Relaxed structures from a DFT study of ZnMe2 adsorbed on bare Cu(111)

They can include metastable forms and reference structures, such as a clean host or a free molecule. Learned potentials proposed many of the starting structures, and made any amorphous part.

A slab (C2Cu64H6Zn), relaxed in r2SCAN+rVV10 with the first 32 atoms held:
73
Lattice="10.07 0 0 -5.035 8.7209 0 0 0 27" pbc="T T F"
Cu 0 1.454 5
Cu 2.518 1.454 5
Cu 5.035 1.454 5
Cu 7.553 1.454 5
Cu -1.259 3.634 5
Cu 1.259 3.634 5
Cu 3.776 3.634 5
Cu 6.294 3.634 5
Cu -2.518 5.814 5
Cu 0 5.814 5
Cu 2.518 5.814 5
Cu 5.035 5.814 5
Cu -3.776 7.994 5
Cu -1.259 7.994 5
Cu 1.259 7.994 5
Cu 3.776 7.994 5
Cu 1.259 0.727 7.056
Cu 3.776 0.727 7.056
Cu 6.294 0.727 7.056
Cu 8.811 0.727 7.056
Cu 0 2.907 7.056
Cu 2.518 2.907 7.056
Cu 5.035 2.907 7.056
Cu 7.553 2.907 7.056
Cu -1.259 5.087 7.056
Cu 1.259 5.087 7.056
Cu 3.776 5.087 7.056
Cu 6.294 5.087 7.056
Cu -2.518 7.267 7.056
Cu 0 7.267 7.056
Cu 2.518 7.267 7.056
Cu 5.035 7.267 7.056
Cu 2.488 0.018 9.102
Cu 5.003 0.037 9.101
Cu 7.513 0.032 9.115
Cu 10.038 0.019 9.103
Cu 1.225 2.201 9.094
Cu 3.757 2.193 9.119
Cu 6.26 2.201 9.101
Cu 8.766 2.196 9.111
Cu -0.035 4.383 9.087
Cu 2.481 4.383 9.098
Cu 5.015 4.372 9.117
Cu 7.509 4.376 9.119
Cu -1.293 6.558 9.073
Cu 1.228 6.559 9.069
Cu 3.739 6.561 9.1
Cu 6.263 6.561 9.107
Cu -0.04 1.477 11.13
Cu 2.472 1.476 11.126
Cu -1.271 3.674 11.111
Cu 1.213 3.655 11.132
Cu 3.701 3.678 11.115
Cu -2.555 5.845 11.135
Cu -0.045 5.83 11.118
Cu 2.468 5.844 11.149
Cu 4.991 5.843 11.127
Cu -3.818 8.02 11.139
Cu -1.303 8.015 11.128
Cu 1.216 7.986 11.105
Cu 3.736 8.02 11.13
Cu 5.005 1.48 11.208
Cu 7.498 1.488 11.188
Cu 6.252 3.646 11.197
C 6.248 2.242 12.866
Zn -0.008 7.23 13.119
H 7.122 1.718 13.283
H 5.365 1.752 13.305
H 6.273 3.256 13.294
C -0.007 7.415 15.05
H 0.899 7.927 15.379
H -0.878 7.989 15.373
H -0.042 6.429 15.517

A slab (C2Cu64H6Zn), relaxed in r2SCAN+rVV10 with the first 32 atoms held:
73
Lattice="10.07 0 0 -5.035 8.7209 0 0 0 27" pbc="T T F"
Cu 0 1.454 5
Cu 2.518 1.454 5
Cu 5.035 1.454 5
Cu 7.553 1.454 5
Cu -1.259 3.634 5
Cu 1.259 3.634 5
Cu 3.776 3.634 5
Cu 6.294 3.634 5
Cu -2.518 5.814 5
Cu 0 5.814 5
Cu 2.518 5.814 5
Cu 5.035 5.814 5
Cu -3.776 7.994 5
Cu -1.259 7.994 5
Cu 1.259 7.994 5
Cu 3.776 7.994 5
Cu 1.259 0.727 7.056
Cu 3.776 0.727 7.056
Cu 6.294 0.727 7.056
Cu 8.811 0.727 7.056
Cu 0 2.907 7.056
Cu 2.518 2.907 7.056
Cu 5.035 2.907 7.056
Cu 7.553 2.907 7.056
Cu -1.259 5.087 7.056
Cu 1.259 5.087 7.056
Cu 3.776 5.087 7.056
Cu 6.294 5.087 7.056
Cu -2.518 7.267 7.056
Cu 0 7.267 7.056
Cu 2.518 7.267 7.056
Cu 5.035 7.267 7.056
Cu 2.496 0.012 9.122
Cu 4.991 0.013 9.119
Cu 7.519 0.022 9.094
Cu 10.034 0.022 9.091
Cu 1.227 2.197 9.073
Cu 3.741 2.2 9.108
Cu 6.264 2.198 9.097
Cu 8.775 2.197 9.072
Cu -0.035 4.396 9.102
Cu 2.482 4.377 9.103
Cu 5.001 4.379 9.101
Cu 7.524 4.39 9.12
Cu -1.291 6.559 9.102
Cu 1.213 6.555 9.117
Cu 3.743 6.56 9.089
Cu 6.275 6.552 9.117
Cu -0.044 1.472 11.123
Cu 2.468 1.484 11.141
Cu 4.993 1.484 11.127
Cu 7.513 1.48 11.145
Cu -1.298 3.621 11.114
Cu 1.22 3.655 11.127
Cu 3.734 3.66 11.14
Cu 6.248 3.657 11.127
Cu 2.479 5.837 11.129
Cu 4.988 5.837 11.127
Cu -3.854 8.034 11.113
Cu 1.247 8.036 11.117
Cu 3.731 8.014 11.132
Cu -2.546 5.843 11.198
Cu -0.056 5.845 11.203
Cu -1.299 8.006 11.197
C -1.314 6.599 12.872
Zn -0.027 2.874 13.125
H -2.189 6.081 13.293
H -0.434 6.11 13.312
H -1.336 7.615 13.296
C -0.076 3.084 15.054
H -0.966 3.644 15.348
H 0.81 3.621 15.396
H -0.103 2.104 15.535

A slab (C2Cu64H6Zn), relaxed in r2SCAN+rVV10 with the first 32 atoms held:
73
Lattice="10.07 0 0 -5.035 8.7209 0 0 0 27" pbc="T T F"
Cu 0 1.454 5
Cu 2.518 1.454 5
Cu 5.035 1.454 5
Cu 7.553 1.454 5
Cu -1.259 3.634 5
Cu 1.259 3.634 5
Cu 3.776 3.634 5
Cu 6.294 3.634 5
Cu -2.518 5.814 5
Cu 0 5.814 5
Cu 2.518 5.814 5
Cu 5.035 5.814 5
Cu -3.776 7.994 5
Cu -1.259 7.994 5
Cu 1.259 7.994 5
Cu 3.776 7.994 5
Cu 1.259 0.727 7.056
Cu 3.776 0.727 7.056
Cu 6.294 0.727 7.056
Cu 8.811 0.727 7.056
Cu 0 2.907 7.056
Cu 2.518 2.907 7.056
Cu 5.035 2.907 7.056
Cu 7.553 2.907 7.056
Cu -1.259 5.087 7.056
Cu 1.259 5.087 7.056
Cu 3.776 5.087 7.056
Cu 6.294 5.087 7.056
Cu -2.518 7.267 7.056
Cu 0 7.267 7.056
Cu 2.518 7.267 7.056
Cu 5.035 7.267 7.056
Cu 2.488 0.021 9.105
Cu 5.005 0.02 9.104
Cu 7.522 0.022 9.061
Cu 10.035 0.025 9.092
Cu 1.244 2.188 9.13
Cu 3.745 2.196 9.109
Cu 6.238 2.186 9.133
Cu 8.778 2.203 9.091
Cu -0.038 4.378 9.09
Cu 2.48 4.381 9.098
Cu 5.005 4.379 9.099
Cu 7.524 4.377 9.093
Cu -1.293 6.586 9.132
Cu 1.226 6.557 9.093
Cu 3.74 6.561 9.102
Cu 6.262 6.556 9.101
Cu -0.052 1.479 11.144
Cu 7.519 1.476 11.128
Cu -1.301 3.661 11.135
Cu 1.21 3.667 11.131
Cu 3.733 3.693 11.106
Cu 6.254 3.662 11.126
Cu -2.563 5.833 11.129
Cu -0.039 5.836 11.128
Cu 4.992 5.838 11.141
Cu -3.848 8.002 11.102
Cu 1.25 8.002 11.105
Cu 3.736 8.02 11.132
Cu 2.476 1.477 11.196
Cu 4.982 1.475 11.215
Cu 2.474 5.84 11.155
Cu -1.302 8.029 11.198
C 3.712 0.751 12.868
Zn 7.547 0.005 13.13
H 2.82 1.24 13.287
H 4.574 1.268 13.316
H -1.313 8.455 13.291
C 7.308 0.065 15.055
H 7.067 1.08 15.374
H 1.463 8.117 15.355
H 3.191 8.47 15.554

A slab (C2Cu64H6Zn), relaxed in r2SCAN+rVV10 with the first 32 atoms held:
73
Lattice="10.07 0 0 -5.035 8.7209 0 0 0 27" pbc="T T F"
Cu 0 1.454 5
Cu 2.518 1.454 5
Cu 5.035 1.454 5
Cu 7.553 1.454 5
Cu -1.259 3.634 5
Cu 1.259 3.634 5
Cu 3.776 3.634 5
Cu 6.294 3.634 5
Cu -2.518 5.814 5
Cu 0 5.814 5
Cu 2.518 5.814 5
Cu 5.035 5.814 5
Cu -3.776 7.994 5
Cu -1.259 7.994 5
Cu 1.259 7.994 5
Cu 3.776 7.994 5
Cu 1.259 0.727 7.056
Cu 3.776 0.727 7.056
Cu 6.294 0.727 7.056
Cu 8.811 0.727 7.056
Cu 0 2.907 7.056
Cu 2.518 2.907 7.056
Cu 5.035 2.907 7.056
Cu 7.553 2.907 7.056
Cu -1.259 5.087 7.056
Cu 1.259 5.087 7.056
Cu 3.776 5.087 7.056
Cu 6.294 5.087 7.056
Cu -2.518 7.267 7.056
Cu 0 7.267 7.056
Cu 2.518 7.267 7.056
Cu 5.035 7.267 7.056
Cu 2.484 0.02 9.099
Cu 5.003 0.016 9.063
Cu 7.513 0.047 9.132
Cu 10.033 0.014 9.095
Cu 1.231 2.202 9.1
Cu 3.742 2.2 9.09
Cu 6.262 2.198 9.104
Cu 8.777 2.2 9.102
Cu -0.057 4.372 9.133
Cu 2.483 4.384 9.095
Cu 5.021 4.367 9.127
Cu 7.52 4.377 9.102
Cu -1.289 6.559 9.095
Cu 1.224 6.559 9.092
Cu 3.737 6.559 9.096
Cu 6.258 6.558 9.095
Cu -0.013 1.46 11.103
Cu 4.965 1.463 11.1
Cu 1.222 3.658 11.127
Cu 3.728 3.657 11.127
Cu -0.043 5.847 11.139
Cu 2.472 5.84 11.134
Cu 4.988 5.845 11.131
Cu -2.562 5.872 11.104
Cu -3.821 8.017 11.136
Cu -1.307 8.016 11.127
Cu 1.206 8.018 11.128
Cu 3.734 8.016 11.127
Cu 2.479 1.476 11.158
Cu 7.508 1.49 11.21
Cu -1.31 3.657 11.196
Cu 6.254 3.661 11.195
C 7.557 2.939 12.863
Zn 4.923 0.029 13.124
H 7.571 1.933 13.308
H 6.666 3.438 13.276
H -1.648 3.467 13.293
C 5.106 0.154 15.051
H 5.182 1.2 15.356
H 0.968 8.345 15.377
H -0.799 8.431 15.537

A slab (C2Cu64H6Zn), relaxed in r2SCAN+rVV10 with the first 32 atoms held:
73
Lattice="10.07 0 0 -5.035 8.7209 0 0 0 27" pbc="T T F"
Cu 0 1.454 5
Cu 2.518 1.454 5
Cu 5.035 1.454 5
Cu 7.553 1.454 5
Cu -1.259 3.634 5
Cu 1.259 3.634 5
Cu 3.776 3.634 5
Cu 6.294 3.634 5
Cu -2.518 5.814 5
Cu 0 5.814 5
Cu 2.518 5.814 5
Cu 5.035 5.814 5
Cu -3.776 7.994 5
Cu -1.259 7.994 5
Cu 1.259 7.994 5
Cu 3.776 7.994 5
Cu 1.259 0.727 7.056
Cu 3.776 0.727 7.056
Cu 6.294 0.727 7.056
Cu 8.811 0.727 7.056
Cu 0 2.907 7.056
Cu 2.518 2.907 7.056
Cu 5.035 2.907 7.056
Cu 7.553 2.907 7.056
Cu -1.259 5.087 7.056
Cu 1.259 5.087 7.056
Cu 3.776 5.087 7.056
Cu 6.294 5.087 7.056
Cu -2.518 7.267 7.056
Cu 0 7.267 7.056
Cu 2.518 7.267 7.056
Cu 5.035 7.267 7.056
Cu 2.488 0.02 9.107
Cu 5.002 0.02 9.103
Cu 7.522 0.023 9.091
Cu 10.036 0.022 9.094
Cu 1.245 2.19 9.134
Cu 3.745 2.197 9.106
Cu 6.239 2.192 9.134
Cu 8.776 2.207 9.092
Cu -0.034 4.377 9.074
Cu 2.48 4.38 9.1
Cu 5.009 4.379 9.104
Cu 7.522 4.376 9.073
Cu -1.293 6.588 9.113
Cu 1.22 6.555 9.095
Cu 3.742 6.561 9.105
Cu 6.268 6.554 9.1
Cu -0.051 1.476 11.128
Cu 7.514 1.474 11.128
Cu -1.302 3.653 11.127
Cu 1.206 3.669 11.144
Cu 3.734 3.692 11.105
Cu 6.259 3.666 11.139
Cu -2.562 5.833 11.129
Cu -0.039 5.838 11.124
Cu 2.473 5.84 11.139
Cu 4.993 5.84 11.14
Cu -3.847 8.003 11.103
Cu 1.247 8.004 11.104
Cu 3.733 8.021 11.139
Cu 2.48 1.476 11.198
Cu 4.986 1.475 11.199
Cu -1.303 8.024 11.206
C 3.745 0.767 12.861
Zn -1.287 5.079 13.125
H 2.865 1.278 13.283
H 4.62 1.281 13.288
H -1.289 8.48 13.303
C -1.287 5.218 15.061
H -2.288 5.463 15.42
H -0.594 5.998 15.382
H -0.976 4.269 15.501

A slab (C2Cu64H6Zn), relaxed in r2SCAN+rVV10 with the first 32 atoms held:
73
Lattice="10.07 0 0 -5.035 8.7209 0 0 0 27" pbc="T T F"
Cu 0 1.454 5
Cu 2.518 1.454 5
Cu 5.035 1.454 5
Cu 7.553 1.454 5
Cu -1.259 3.634 5
Cu 1.259 3.634 5
Cu 3.776 3.634 5
Cu 6.294 3.634 5
Cu -2.518 5.814 5
Cu 0 5.814 5
Cu 2.518 5.814 5
Cu 5.035 5.814 5
Cu -3.776 7.994 5
Cu -1.259 7.994 5
Cu 1.259 7.994 5
Cu 3.776 7.994 5
Cu 1.259 0.727 7.056
Cu 3.776 0.727 7.056
Cu 6.294 0.727 7.056
Cu 8.811 0.727 7.056
Cu 0 2.907 7.056
Cu 2.518 2.907 7.056
Cu 5.035 2.907 7.056
Cu 7.553 2.907 7.056
Cu -1.259 5.087 7.056
Cu 1.259 5.087 7.056
Cu 3.776 5.087 7.056
Cu 6.294 5.087 7.056
Cu -2.518 7.267 7.056
Cu 0 7.267 7.056
Cu 2.518 7.267 7.056
Cu 5.035 7.267 7.056
Cu 2.485 0.017 9.103
Cu 5.005 0.021 9.092
Cu 7.515 0.022 9.098
Cu 10.04 0.019 9.109
Cu 1.226 2.196 9.105
Cu 3.72 2.188 9.132
Cu 6.259 2.204 9.09
Cu 8.797 2.19 9.13
Cu -0.04 4.378 9.092
Cu 2.488 4.381 9.1
Cu 5.006 4.377 9.092
Cu 7.516 4.379 9.092
Cu -1.294 6.556 9.061
Cu 1.223 6.563 9.102
Cu 3.746 6.557 9.099
Cu 6.261 6.586 9.134
Cu 4.996 1.477 11.128
Cu 7.498 1.479 11.13
Cu -1.307 3.667 11.143
Cu 1.216 3.692 11.102
Cu 3.737 3.664 11.129
Cu 6.249 3.658 11.135
Cu -2.553 5.834 11.131
Cu -0.043 5.836 11.13
Cu 2.476 5.839 11.14
Cu 4.991 5.834 11.127
Cu -1.27 7.999 11.103
Cu 3.703 8.003 11.106
Cu -0.042 1.478 11.196
Cu 2.465 1.475 11.197
Cu -3.822 8.03 11.215
Cu 1.214 8.019 11.155
C 1.201 0.772 12.868
Zn -1.255 6.553 13.13
H 0.332 1.301 13.287
H 2.088 1.27 13.291
H -3.854 8.488 13.315
C -1.399 6.736 15.056
H -1.738 7.741 15.316
H -2.109 6.01 15.453
H -0.424 6.567 15.517

A slab (C2Cu64H6Zn), relaxed in r2SCAN+rVV10 with the first 32 atoms held:
73
Lattice="10.07 0 0 -5.035 8.7209 0 0 0 27" pbc="T T F"
Cu 0 1.454 5
Cu 2.518 1.454 5
Cu 5.035 1.454 5
Cu 7.553 1.454 5
Cu -1.259 3.634 5
Cu 1.259 3.634 5
Cu 3.776 3.634 5
Cu 6.294 3.634 5
Cu -2.518 5.814 5
Cu 0 5.814 5
Cu 2.518 5.814 5
Cu 5.035 5.814 5
Cu -3.776 7.994 5
Cu -1.259 7.994 5
Cu 1.259 7.994 5
Cu 3.776 7.994 5
Cu 1.259 0.727 7.056
Cu 3.776 0.727 7.056
Cu 6.294 0.727 7.056
Cu 8.811 0.727 7.056
Cu 0 2.907 7.056
Cu 2.518 2.907 7.056
Cu 5.035 2.907 7.056
Cu 7.553 2.907 7.056
Cu -1.259 5.087 7.056
Cu 1.259 5.087 7.056
Cu 3.776 5.087 7.056
Cu 6.294 5.087 7.056
Cu -2.518 7.267 7.056
Cu 0 7.267 7.056
Cu 2.518 7.267 7.056
Cu 5.035 7.267 7.056
Cu 2.483 0.02 9.09
Cu 5.006 0.02 9.063
Cu 7.52 0.021 9.092
Cu 10.032 0.018 9.095
Cu 1.226 2.194 9.1
Cu 3.742 2.2 9.099
Cu 6.263 2.197 9.095
Cu 8.773 2.224 9.134
Cu -0.034 4.381 9.101
Cu 2.486 4.386 9.095
Cu 5.002 4.383 9.095
Cu 7.522 4.38 9.102
Cu 6.281 6.55 9.127
Cu -1.29 6.56 9.104
Cu 1.198 6.551 9.132
Cu 3.741 6.566 9.096
Cu -0.039 1.473 11.127
Cu 4.992 1.485 11.126
Cu 7.502 1.475 11.139
Cu 1.246 3.642 11.103
Cu 6.221 3.644 11.104
Cu 3.734 3.662 11.136
Cu 2.478 5.84 11.127
Cu 4.985 5.839 11.131
Cu -3.82 8.024 11.127
Cu 1.211 8.028 11.129
Cu 3.73 8.021 11.134
Cu -1.302 8.05 11.101
Cu 2.478 1.476 11.158
Cu -1.304 3.667 11.196
Cu -2.561 5.835 11.195
Cu -0.054 5.834 11.209
C -1.286 5.068 12.862
Zn 4.956 0.087 13.125
H -1.308 4.056 13.295
H -2.163 5.589 13.275
H -0.408 5.561 13.307
C -0.1 8.605 15.055
H 0.761 8.019 15.381
H -1.014 8.1 15.371
H 4.975 0.866 15.532

A slab (C2Cu64H6Zn), relaxed in r2SCAN+rVV10 with the first 32 atoms held:
73
Lattice="10.07 0 0 -5.035 8.7209 0 0 0 27" pbc="T T F"
Cu 0 1.454 5
Cu 2.518 1.454 5
Cu 5.035 1.454 5
Cu 7.553 1.454 5
Cu -1.259 3.634 5
Cu 1.259 3.634 5
Cu 3.776 3.634 5
Cu 6.294 3.634 5
Cu -2.518 5.814 5
Cu 0 5.814 5
Cu 2.518 5.814 5
Cu 5.035 5.814 5
Cu -3.776 7.994 5
Cu -1.259 7.994 5
Cu 1.259 7.994 5
Cu 3.776 7.994 5
Cu 1.259 0.727 7.056
Cu 3.776 0.727 7.056
Cu 6.294 0.727 7.056
Cu 8.811 0.727 7.056
Cu 0 2.907 7.056
Cu 2.518 2.907 7.056
Cu 5.035 2.907 7.056
Cu 7.553 2.907 7.056
Cu -1.259 5.087 7.056
Cu 1.259 5.087 7.056
Cu 3.776 5.087 7.056
Cu 6.294 5.087 7.056
Cu -2.518 7.267 7.056
Cu 0 7.267 7.056
Cu 2.518 7.267 7.056
Cu 5.035 7.267 7.056
Cu 2.485 0.018 9.103
Cu 5.002 0.016 9.107
Cu 7.517 0.03 9.119
Cu 10.034 0.032 9.11
Cu 1.211 2.198 9.116
Cu 3.74 2.203 9.1
Cu 6.274 2.191 9.117
Cu 8.777 2.199 9.101
Cu -0.048 4.37 9.102
Cu 2.486 4.378 9.069
Cu 4.997 4.38 9.098
Cu 7.532 4.37 9.119
Cu -1.289 6.557 9.102
Cu 1.226 6.562 9.073
Cu 3.739 6.56 9.087
Cu 6.259 6.56 9.094
Cu 2.475 1.476 11.13
Cu 4.987 1.477 11.127
Cu 1.244 3.676 11.107
Cu 3.725 3.662 11.149
Cu 6.217 3.676 11.115
Cu -2.56 5.842 11.126
Cu -0.04 5.842 11.128
Cu 2.481 5.845 11.117
Cu 4.993 5.843 11.132
Cu -3.817 8.017 11.13
Cu -1.302 8.017 11.139
Cu 1.213 8.011 11.135
Cu 3.736 7.985 11.111
Cu -0.057 1.483 11.188
Cu 7.521 1.483 11.197
Cu -1.297 3.646 11.208
C 8.733 2.188 12.866
Zn 1.29 5.118 13.119
H -0.446 1.694 13.283
H 7.868 1.658 13.294
H -1.356 3.197 13.304
C 1.145 5.042 15.052
H 0.742 4.077 15.366
H 0.484 5.835 15.409
H 2.131 5.175 15.501

A slab (C2Cu64H6Zn), relaxed in r2SCAN+rVV10 with the first 32 atoms held:
73
Lattice="10.07 0 0 -5.035 8.7209 0 0 0 27" pbc="T T F"
Cu 0 1.454 5
Cu 2.518 1.454 5
Cu 5.035 1.454 5
Cu 7.553 1.454 5
Cu -1.259 3.634 5
Cu 1.259 3.634 5
Cu 3.776 3.634 5
Cu 6.294 3.634 5
Cu -2.518 5.814 5
Cu 0 5.814 5
Cu 2.518 5.814 5
Cu 5.035 5.814 5
Cu -3.776 7.994 5
Cu -1.259 7.994 5
Cu 1.259 7.994 5
Cu 3.776 7.994 5
Cu 1.259 0.727 7.056
Cu 3.776 0.727 7.056
Cu 6.294 0.727 7.056
Cu 8.811 0.727 7.056
Cu 0 2.907 7.056
Cu 2.518 2.907 7.056
Cu 5.035 2.907 7.056
Cu 7.553 2.907 7.056
Cu -1.259 5.087 7.056
Cu 1.259 5.087 7.056
Cu 3.776 5.087 7.056
Cu 6.294 5.087 7.056
Cu -2.518 7.267 7.056
Cu 0 7.267 7.056
Cu 2.518 7.267 7.056
Cu 5.035 7.267 7.056
Cu 2.481 0.022 9.1
Cu 5.015 0.011 9.117
Cu 7.518 0.019 9.101
Cu 10.023 0.018 9.116
Cu 1.228 2.198 9.069
Cu 3.739 2.2 9.098
Cu 6.273 2.191 9.119
Cu 8.764 2.19 9.102
Cu -0.032 4.382 9.073
Cu 2.481 4.38 9.087
Cu 5 4.38 9.094
Cu 7.522 4.378 9.102
Cu -1.292 6.557 9.107
Cu 1.223 6.571 9.119
Cu 3.74 6.573 9.111
Cu 6.262 6.559 9.103
Cu -0.014 1.496 11.106
Cu 2.466 1.482 11.149
Cu 4.959 1.497 11.114
Cu -1.299 3.663 11.128
Cu 1.223 3.665 11.117
Cu 3.735 3.663 11.132
Cu 6.251 3.662 11.125
Cu -2.561 5.837 11.139
Cu -0.045 5.832 11.135
Cu 2.477 5.805 11.112
Cu 4.995 5.837 11.13
Cu -3.818 8.017 11.13
Cu -1.306 8.018 11.127
Cu 7.514 1.466 11.207
Cu 1.228 8.024 11.197
Cu 3.72 8.024 11.188
C 7.477 0.01 12.866
Zn 0.031 2.939 13.119
H 7.458 1.02 13.303
H 1.578 8.201 13.295
H 3.334 8.239 13.283
C -0.133 2.85 15.05
H -1.162 3.056 15.35
H 0.15 1.858 15.407
H 0.524 3.59 15.512

A slab (C2Cu64H6Zn), relaxed in r2SCAN+rVV10 with the first 32 atoms held:
73
Lattice="10.07 0 0 -5.035 8.7209 0 0 0 27" pbc="T T F"
Cu 0 1.454 5
Cu 2.518 1.454 5
Cu 5.035 1.454 5
Cu 7.553 1.454 5
Cu -1.259 3.634 5
Cu 1.259 3.634 5
Cu 3.776 3.634 5
Cu 6.294 3.634 5
Cu -2.518 5.814 5
Cu 0 5.814 5
Cu 2.518 5.814 5
Cu 5.035 5.814 5
Cu -3.776 7.994 5
Cu -1.259 7.994 5
Cu 1.259 7.994 5
Cu 3.776 7.994 5
Cu 1.259 0.727 7.056
Cu 3.776 0.727 7.056
Cu 6.294 0.727 7.056
Cu 8.811 0.727 7.056
Cu 0 2.907 7.056
Cu 2.518 2.907 7.056
Cu 5.035 2.907 7.056
Cu 7.553 2.907 7.056
Cu -1.259 5.087 7.056
Cu 1.259 5.087 7.056
Cu 3.776 5.087 7.056
Cu 6.294 5.087 7.056
Cu -2.518 7.267 7.056
Cu 0 7.267 7.056
Cu 2.518 7.267 7.056
Cu 5.035 7.267 7.056
Cu 2.462 0.006 9.133
Cu 5.001 0.022 9.091
Cu 7.537 0.008 9.13
Cu 10.039 0.016 9.109
Cu 1.229 2.199 9.099
Cu 3.747 2.197 9.092
Cu 6.256 2.198 9.09
Cu 8.774 2.201 9.098
Cu -0.037 4.38 9.102
Cu 2.485 4.376 9.101
Cu 5.001 4.406 9.132
Cu 7.519 4.376 9.093
Cu -1.29 6.563 9.061
Cu 1.223 6.566 9.092
Cu 3.746 6.561 9.106
Cu 6.263 6.56 9.104
Cu -0.044 1.512 11.106
Cu 2.478 1.482 11.126
Cu 4.993 1.48 11.135
Cu 7.504 1.487 11.131
Cu 1.216 3.658 11.141
Cu 3.731 3.653 11.129
Cu 6.254 3.656 11.128
Cu -2.527 5.821 11.104
Cu -0.041 5.84 11.132
Cu 2.445 5.822 11.103
Cu -1.293 8.017 11.127
Cu 1.206 8.019 11.143
Cu -1.303 3.66 11.155
Cu 4.991 5.849 11.197
Cu -3.829 8.015 11.215
Cu 3.735 8.018 11.196
C 4.971 7.292 12.868
Zn -1.27 6.545 13.13
H 4.981 6.275 13.29
H -4.238 7.81 13.317
H 4.079 7.781 13.287
C -1.512 6.611 15.054
H -2.439 6.108 15.335
H -1.556 7.648 15.391
H -0.679 6.113 15.552

A slab (C2Cu64H6Zn), relaxed in r2SCAN+rVV10 with the first 32 atoms held:
73
Lattice="10.07 0 0 -5.035 8.7209 0 0 0 27" pbc="T T F"
Cu 0 1.454 5
Cu 2.518 1.454 5
Cu 5.035 1.454 5
Cu 7.553 1.454 5
Cu -1.259 3.634 5
Cu 1.259 3.634 5
Cu 3.776 3.634 5
Cu 6.294 3.634 5
Cu -2.518 5.814 5
Cu 0 5.814 5
Cu 2.518 5.814 5
Cu 5.035 5.814 5
Cu -3.776 7.994 5
Cu -1.259 7.994 5
Cu 1.259 7.994 5
Cu 3.776 7.994 5
Cu 1.259 0.727 7.056
Cu 3.776 0.727 7.056
Cu 6.294 0.727 7.056
Cu 8.811 0.727 7.056
Cu 0 2.907 7.056
Cu 2.518 2.907 7.056
Cu 5.035 2.907 7.056
Cu 7.553 2.907 7.056
Cu -1.259 5.087 7.056
Cu 1.259 5.087 7.056
Cu 3.776 5.087 7.056
Cu 6.294 5.087 7.056
Cu -2.518 7.267 7.056
Cu 0 7.267 7.056
Cu 2.518 7.267 7.056
Cu 5.035 7.267 7.056
Cu 2.483 0.02 9.09
Cu 5.006 0.019 9.063
Cu 7.52 0.02 9.091
Cu 10.032 0.018 9.095
Cu 1.226 2.193 9.1
Cu 3.742 2.199 9.099
Cu 6.263 2.196 9.095
Cu 8.773 2.224 9.134
Cu -0.034 4.381 9.102
Cu 2.486 4.385 9.095
Cu 5.002 4.382 9.095
Cu 7.522 4.38 9.102
Cu 6.281 6.549 9.127
Cu -1.29 6.559 9.103
Cu 1.199 6.551 9.132
Cu 3.741 6.565 9.096
Cu -0.039 1.473 11.127
Cu 4.992 1.484 11.128
Cu 7.503 1.474 11.139
Cu 1.246 3.641 11.103
Cu 6.221 3.643 11.104
Cu 3.734 3.661 11.137
Cu 2.478 5.84 11.127
Cu 4.985 5.839 11.132
Cu -3.82 8.024 11.127
Cu -1.302 8.05 11.099
Cu 1.212 8.027 11.128
Cu 3.73 8.02 11.134
Cu 2.478 1.475 11.158
Cu -1.304 3.666 11.196
Cu -2.561 5.835 11.195
Cu -0.054 5.834 11.209
C -1.285 5.069 12.863
Zn 4.956 0.078 13.124
H -1.311 4.056 13.294
H -2.162 5.592 13.275
H -0.406 5.559 13.307
C -0.098 8.573 15.051
H -0.985 8.014 15.355
H 0.792 8.03 15.373
H 4.922 0.828 15.54

A slab (C2Cu64H6Zn), relaxed in rev-vdW-DF2 with the first 32 atoms held:
73
Lattice="10.204 0 0 -5.102 8.8369 0 0 0 27.3591" pbc="T T F"
Cu 0 1.473 5.066
Cu 2.551 1.473 5.066
Cu 5.102 1.473 5.066
Cu 7.653 1.473 5.066
Cu -1.276 3.682 5.066
Cu 1.276 3.682 5.066
Cu 3.826 3.682 5.066
Cu 6.378 3.682 5.066
Cu -2.551 5.891 5.066
Cu 0 5.891 5.066
Cu 2.551 5.891 5.066
Cu 5.102 5.891 5.066
Cu -3.826 8.1 5.066
Cu -1.276 8.1 5.066
Cu 1.276 8.1 5.066
Cu 3.826 8.1 5.066
Cu 1.276 0.737 7.15
Cu 3.826 0.737 7.15
Cu 6.378 0.737 7.15
Cu 8.928 0.737 7.15
Cu 0 2.946 7.15
Cu 2.551 2.946 7.15
Cu 5.102 2.946 7.15
Cu 7.653 2.946 7.15
Cu -1.276 5.155 7.15
Cu 1.276 5.155 7.15
Cu 3.826 5.155 7.15
Cu 6.378 5.155 7.15
Cu -2.551 7.364 7.15
Cu 0 7.364 7.15
Cu 2.552 7.364 7.15
Cu 5.102 7.364 7.15
Cu 2.523 0.018 9.225
Cu 5.071 0.019 9.221
Cu 7.625 0.022 9.209
Cu 10.171 0.021 9.212
Cu 3.797 2.225 9.224
Cu 8.895 2.235 9.211
Cu -0.033 4.433 9.193
Cu 2.515 4.437 9.217
Cu 5.078 4.436 9.221
Cu 7.624 4.432 9.192
Cu 1.238 6.639 9.214
Cu 3.794 6.646 9.224
Cu 6.354 6.638 9.217
Cu -1.307 6.675 9.234
Cu 1.265 2.216 9.252
Cu 6.323 2.217 9.253
Cu 3.788 3.738 11.25
Cu -3.893 8.106 11.248
Cu 1.268 8.106 11.249
Cu -0.046 1.492 11.276
Cu 2.52 1.492 11.344
Cu 5.053 1.49 11.347
Cu 7.616 1.49 11.277
Cu -1.315 3.698 11.275
Cu 1.229 3.713 11.29
Cu 6.345 3.71 11.284
Cu -2.591 5.91 11.276
Cu -0.036 5.912 11.276
Cu 2.51 5.914 11.287
Cu 5.064 5.914 11.288
Cu -1.316 8.133 11.35
Cu 3.787 8.124 11.288
C 3.801 0.772 13.034
Zn -1.309 5.138 13.305
H 2.915 1.286 13.456
H 4.684 1.289 13.461
H -1.299 8.593 13.473
C -1.325 5.261 15.258
H -2.26 5.732 15.591
H -0.471 5.861 15.6
H -1.255 4.253 15.69
